Relaxed surfaces of Ti3Ru3P2Si (P-62m)

Miller indices refer to the conventional cell with roughly a = 6.3 Å, c = 3.6 Å. A slab's termination, or an adsorbate's site, needn't be the most stable one. Unless it was free, the lattice is the bulk crystal's, which may come from another functional.

A (11-21) slab (10 P, 15 Ru, 5 Si and 15 Ti atoms), relaxed in r2SCAN+rVV10 with the first 15 atoms held:
45
Lattice="7.2392 0 0 -0.8224 7.1924 0 0 0 25.3996" pbc="T T F"
Ti 3.942 0.961 10.741
Ti 0.507 4.026 10.741
P 6.417 1.783 10.917
P 1.042 6.578 10.917
Ru 3.049 3.417 12.122
Si 4.662 5.225 12.105
Ti 1.255 1.407 12.457
Ru 5.736 0.371 12.692
Ru -0.283 5.741 12.692
Ti 5.807 3.051 13.119
Ti 2.372 6.116 13.119
P 3.73 1.476 13.294
P 1.042 3.873 13.294
Si 0.11 0.123 14.483
Ru 4.913 5.507 14.499
Si 1.337 1.499 7.223
Ru 6.164 6.909 7.704
Ti 4.027 4.514 7.949
Ru 3.537 1.847 8.173
Ru 1.433 3.724 8.173
P 6.506 4.593 8.308
P 3.825 6.986 8.308
Ti 6.143 2.063 8.358
Ti 1.352 6.338 8.358
Ru 1.133 1.269 9.686
Si 2.737 3.068 9.916
Ti 5.774 6.471 10.064
Ru 5.101 3.657 10.224
Ru 3.053 5.483 10.224
Ti 3.01 3.373 14.936
Ru 2.416 0.684 15.199
Ru 0.405 2.478 15.199
Ti 5.084 0.936 15.442
Ti 0.352 5.158 15.442
P 5.509 3.5 15.547
P 2.851 5.871 15.547
Ru 0.187 0.21 16.861
Ru 4.054 2.476 17.181
Ru 2 4.309 17.181
Ti 4.711 5.281 17.197
Si 1.738 1.948 17.283
Ti 6.568 2.954 17.661
Ti 2.189 6.861 17.661
P 5.343 0.586 18.003
P -0.025 5.375 18.003

A (20-21) slab (20 P, 30 Ru, 10 Si and 30 Ti atoms), relaxed in r2SCAN+rVV10 with the first 28 atoms held:
90
Lattice="9.6388 0 0 -4.0365 11.804 0 0 0 25.581" pbc="T T F"
Ti 8.723 1.578 10.936
Ti 6.705 7.48 10.936
P 0.783 3.564 10.977
P -1.235 9.466 10.977
Ru 6.114 0.42 11.702
Ru 4.095 6.322 11.702
P 0.783 0.268 12.428
P -1.235 6.17 12.428
Ti 1.323 5.64 12.469
Ti -0.695 11.542 12.469
Ru 4.579 2.401 12.805
Si 7.003 2.395 12.791
Ru -0.724 3.884 12.776
Ti 6.143 4.91 12.791
Ru 2.561 8.303 12.805
Si 4.985 8.297 12.791
Ru -2.742 9.786 12.776
Ti 4.125 10.812 12.791
Ti 1.885 2.536 13.112
Ti -0.133 8.438 13.112
P 3.584 4.522 13.153
P 1.566 10.424 13.153
Ru 8.915 1.378 13.879
Ru 6.897 7.28 13.879
Ti 6.143 0.696 14.645
P 3.584 1.226 14.604
Ti 4.125 6.598 14.645
P 1.566 7.128 14.604
Ru -3.123 10.353 7.79
Si 1.73 0.737 8.096
P 3.069 4.383 8.069
P 1.089 10.277 8.074
Ti 5.584 3.969 8.241
Si -0.295 6.449 8.24
Ti 3.635 9.919 8.218
Ti -1.298 8.888 8.54
Ru 3.641 2.165 8.599
Ti 0.751 3.081 8.578
Ru 1.603 8.027 8.605
P 5.622 8.38 8.583
Ru 8.911 0.603 8.659
P 7.732 2.671 8.68
Ru 6.974 6.44 8.729
Ti 6.08 0.664 8.86
Ti 3.987 6.539 8.882
Ru -0.677 11.251 9.421
Ru 1.382 5.356 9.504
Ti -3.391 10.622 10.132
Ti -1.424 4.715 10.187
P 5.647 5.229 10.33
P 3.658 11.149 10.337
Ru 1.699 1.405 10.506
Ru 6.065 2.901 10.526
Ru 4.075 8.814 10.518
Ti 3.368 3.864 10.612
Ru -0.286 7.302 10.569
Ti 1.328 9.83 10.585
Si 4.169 1.33 10.682
Si 2.149 7.314 10.717
Si 0.218 3.344 14.87
Si -1.77 9.207 14.888
Ru 7.418 3.372 15.048
Ru 2.148 4.833 15.018
Ti -0.66 5.846 14.997
Ti -2.705 11.683 14.968
Ru 5.4 9.257 15.072
Ru 0.142 10.766 15.068
P 4.284 11.359 15.241
P 6.342 5.472 15.255
Ti 4.625 3.489 15.381
Ti 2.566 9.36 15.456
Ru 1.997 2.261 16.083
Ru 0.043 8.211 16.15
Ti 8.778 1.607 16.706
Ti 6.87 7.501 16.711
P 6.256 2.174 16.906
Ru 4.549 5.604 16.855
Ru 2.544 11.62 16.916
Ti 3.916 0.888 17.002
Ru 0.197 4.243 16.982
Ti 1.969 6.702 17.042
P 4.44 7.965 17.009
Ru -1.852 10.181 16.977
Si 2.672 4.152 17.343
Ti 7.191 4.512 17.34
Ti 5.04 10.408 17.359
P 1.218 0.459 17.488
P -0.705 6.361 17.532
Si 0.527 10.228 17.479
Ru 2.514 8.986 17.785

A (21-31) slab (12 P, 18 Ru, 6 Si and 18 Ti atoms), relaxed in r2SCAN+rVV10 with the first 20 atoms held:
54
Lattice="7.2392 0 0 1.0424 9.5823 0 0 0 24.8807" pbc="T T F"
Ti 3.194 0.684 10.392
Ti 3.12 5.54 10.919
P 2.907 8.137 11.119
Ti 7.672 7.297 11.152
Si 7.349 2.184 11.416
Ru 7.601 4.595 11.404
P 5.594 5.814 11.714
Ru 5.736 0.437 11.881
Ru 2.404 2.829 11.856
Ti 5.059 3.299 12.177
Ti 4.985 8.155 12.704
Ti 1.255 0.33 12.937
P 3.73 1.169 12.903
Si 1.975 4.799 13.201
Ru 2.226 7.21 13.189
P 7.459 8.429 13.498
Ru 4.269 5.444 13.641
Ru 0.361 3.051 13.665
Ti 6.924 5.913 13.961
Ti 5.807 1.187 14.489
P 6.415 2.98 7.534
Ti 6.683 0.514 7.614
Si 5 6.856 7.647
Ti 3.982 2.374 7.718
P 1.934 0.731 8.016
Ru 5.129 9.329 7.988
Ru 7.22 7.45 8.443
Ru 3.41 5.151 8.513
Ti 2.616 7.777 8.567
Ti 1.26 2.986 9.045
Ti 5.87 4.754 9.242
P 1.131 5.55 9.22
Ru 5.678 1.924 9.582
Si 6.462 9.096 9.823
Ru 0.542 0.194 10
P 3.741 3.255 9.977
Ru 4.834 7.307 10.04
Ti 3.109 2.979 14.636
P 5.577 3.731 14.598
Ru 3.151 0.344 15.025
Si 3.924 7.414 15.031
P 1.032 1.413 15.137
Ru 2.254 5.694 15.542
Ru 6.176 8.077 15.526
Ti 1.604 8.505 15.634
Ti 7.549 3.625 16.252
Ti 4.956 5.32 16.341
P 7.344 6.205 16.431
Ru 4.801 2.605 16.532
Ru 6.948 0.896 16.933
P 2.787 3.875 17.009
Si 4.587 0.237 17.11
Ru 3.623 8.435 17.161
Ti 2.225 1.399 17.273

A (10-11) slab (16 P, 24 Ru, 8 Si and 24 Ti atoms), relaxed in r2SCAN+rVV10 with the first 26 atoms held:
72
Lattice="6.2375 0 0 0 13.066 0 0 0 26.8522" pbc="T T F"
P 3.119 0.578 11.401
P 0 7.111 11.401
Si 0 3.1 11.907
Ti 3.58 3.1 11.907
Ti 0.461 9.633 11.907
Si 3.119 9.633 11.907
P 3.119 5.622 12.413
P 0 12.155 12.413
Ru 5.447 5.265 12.656
Ru 2.328 11.798 12.656
Ti 1.329 1.196 13.202
Ti 4.448 7.729 13.202
Ru 1.581 4.133 13.426
Ru 4.699 10.666 13.426
Ti 4.448 0.536 13.651
Ti 1.329 7.069 13.651
Ru 5.447 3.001 14.196
Ru 2.328 9.534 14.196
P 3.119 2.644 14.439
P 0 9.177 14.439
Si 0 5.166 14.945
Ti 3.58 5.166 14.945
Ti 0.461 11.699 14.945
Si 3.119 11.699 14.945
P 0 1.155 15.451
P 3.119 7.688 15.451
Ru 1.705 0.505 7.816
Ti 4.514 9.912 7.83
Ti 1.373 3.274 7.953
P 3.026 11.699 8.218
P 6.187 5.285 8.355
Ru 5.393 12.249 8.511
Si 6.034 1.414 8.625
Ru 2.294 5.775 8.584
Si 3.303 7.863 8.581
Ti 3.573 1.135 9.028
Ti 0.582 7.65 9.079
P 3.215 3.698 9.387
P 0.105 10.18 9.371
Ru 2.39 9.862 9.631
Ru 5.471 3.39 9.686
Ti 4.413 5.869 10.136
Ti 1.259 12.372 10.126
Ru 1.566 2.1 10.316
Ru 4.742 8.654 10.385
Ti 4.435 11.532 10.617
Ti 1.328 4.984 10.674
Ru 2.357 7.473 11.014
Ru 5.475 0.957 11.085
Ru 2.356 0.776 15.768
Ru 5.475 7.326 15.839
Ti 1.316 3.267 16.235
Ti 4.447 9.815 16.178
Ru 1.623 6.145 16.467
Ru 4.685 12.699 16.536
Ti 4.378 2.426 16.726
Ti 1.295 8.93 16.717
Ru 5.508 4.937 17.221
Ru 2.352 11.409 17.166
P 3.224 4.618 17.481
P 0.096 11.1 17.465
Ti 0.454 0.598 17.824
Ti 3.7 7.148 17.773
Si 2.915 0.319 18.227
Ru 2.274 2.549 18.341
Si 0.185 6.936 18.272
Ru 5.413 9.023 18.269
P 3.068 9.514 18.497
P 6.145 3.099 18.634
Ti 4.492 11.525 18.899
Ru 4.824 1.228 19.036
Ti 1.396 4.887 19.022
